Relaxed surfaces of Fe3Si (Fm-3m)

Miller indices refer to the conventional cell with roughly a = 5.6 Å. A slab's termination, or an adsorbate's site, needn't be the most stable one. Unless it was free, the lattice is the bulk crystal's, which may come from another functional.

A (110) slab with OH added as an adsorbate (Fe24HOSi8, net moment 50.5 μB), relaxed in RPBE with the first 16 atoms held:
34
Lattice="3.9932 5.6473 0 -3.9932 5.6473 0 0 0 20.1298" pbc="T T F"
Si 0 0 5.782
Fe 0 2.824 5.767
Fe -1.997 4.283 5.821
Fe 1.997 4.283 5.821
Si 0 5.647 5.782
Fe -1.997 7.012 5.821
Fe 1.997 7.012 5.821
Fe 0 8.471 5.767
Fe 0 1.427 7.774
Si -1.997 2.824 7.836
Si 1.997 2.824 7.836
Fe 0 4.22 7.774
Fe -1.997 5.647 7.845
Fe 1.997 5.647 7.845
Fe 0 7.075 7.774
Fe 0 9.867 7.774
Fe 0.002 2.822 9.798
Si -3.991 5.647 9.81
Si 0.002 5.647 9.774
Fe 0.002 8.472 9.798
Fe -2 4.261 9.85
Fe 2.003 4.261 9.85
Fe -2 7.034 9.85
Fe 2.003 7.033 9.85
Si -1.993 2.825 11.806
Fe 0.003 4.231 11.792
Fe 0.003 7.064 11.792
Si -1.993 8.47 11.806
Fe 0.003 1.58 11.889
Fe -1.998 5.647 11.881
Fe 2.005 5.647 11.881
Fe 0.003 9.714 11.889
O 3.986 5.647 13.17
H 3.983 5.647 14.14
